Relaxed structures: In0.25Ga0.75As0.25Sb0.75/In0.5Al0.5As on InP(001)

Each layer is strained to the substrate's lattice, and an alloy is one quasirandom cell.

A superlattice of the two layers (Al12As32Ga17In19Sb16), relaxed in r2SCAN:
96
Lattice="8.3226 0 0 0 8.3226 0 0 0 36.4777" pbc="T T T"
In 4.266 8.296 0.813
Ga 0.05 4.207 0.905
Ga 4.112 4.206 0.867
In 8.188 8.294 0.901
As 2.112 4.283 2.317
Sb 6.212 4.155 2.44
Sb 2.106 8.217 2.477
As 6.182 0.009 2.591
In 2.173 2.214 3.942
Ga 6.153 2.023 4.003
Ga 2.18 6.122 3.986
Ga 6.146 6.298 3.962
As 4.243 2.079 5.547
As 4.186 6.213 5.454
Sb 8.305 6.215 5.454
Sb 8.252 2.075 5.558
Ga 4.215 4.171 6.895
Ga 4.195 8.283 6.9
Ga 8.275 4.18 7.063
Ga 8.309 8.272 7.062
Sb 2.118 4.223 8.487
Sb 2.125 8.234 8.515
Sb 6.205 4.168 8.599
Sb 6.218 8.312 8.639
In 2.082 2.071 10.206
Ga 6.234 2.123 10.213
Ga 2.094 6.224 10.169
Ga 6.234 6.2 10.2
Sb 0.002 6.179 11.771
Sb 4.162 6.18 11.755
Sb 4.243 2.16 11.879
Sb 8.236 2.159 11.906
Ga 0.066 4.215 13.532
Ga 4.097 4.213 13.46
In 4.279 8.29 13.513
In 8.17 8.285 13.578
As 2.132 4.253 14.943
Sb 6.192 4.194 15.036
Sb 2.099 8.247 15.15
As 6.184 8.314 15.287
Ga 6.126 2.062 16.622
In 2.194 2.232 16.639
Ga 2.204 6.108 16.598
Ga 6.126 6.277 16.648
Sb 0.014 6.123 18.05
As 4.156 6.212 18.138
As 4.271 2.092 18.245
Sb 8.218 2.178 18.167
Al 4.212 4.182 19.59
Al 4.179 8.287 19.572
Al 8.271 4.194 19.796
In 8.321 8.273 19.766
As 2.128 4.161 20.96
As 2.25 0.001 21.09
As 6.185 4.274 21.107
As 6.083 8.208 21.159
In 2.154 2.122 22.616
In 6.179 2.098 22.608
In 2.152 6.202 22.615
Al 6.18 6.221 22.614
As 8.219 6.242 23.987
As 0.003 2.076 24.102
As 4.28 6.129 24.166
As 4.169 2.186 24.28
In 8.283 4.196 25.637
In 8.283 8.283 25.637
Al 4.196 4.193 25.677
In 4.195 8.286 25.675
As 2.179 4.276 27.078
As 6.137 4.165 27.193
As 2.069 8.217 27.185
As 6.248 0.003 27.3
In 2.116 2.112 28.593
Al 6.21 2.112 28.6
Al 2.113 6.218 28.586
Al 6.212 6.217 28.593
As 0 6.137 29.888
As 8.215 2.184 30.001
As 4.164 6.253 30.016
As 4.274 2.073 30.126
Al 4.182 4.194 31.416
Al 8.298 4.196 31.391
In 8.274 8.287 31.418
Al 4.203 8.293 31.468
As 2.068 4.168 32.705
As 2.163 0.005 32.83
As 6.251 4.282 32.783
As 6.152 8.226 32.99
In 2.078 2.125 34.355
In 6.243 2.175 34.362
In 2.079 6.211 34.358
Al 6.239 6.167 34.357
As 4.268 6.124 35.815
As 8.212 6.146 35.841
As 4.155 2.208 35.929
As 0.003 2.188 35.96
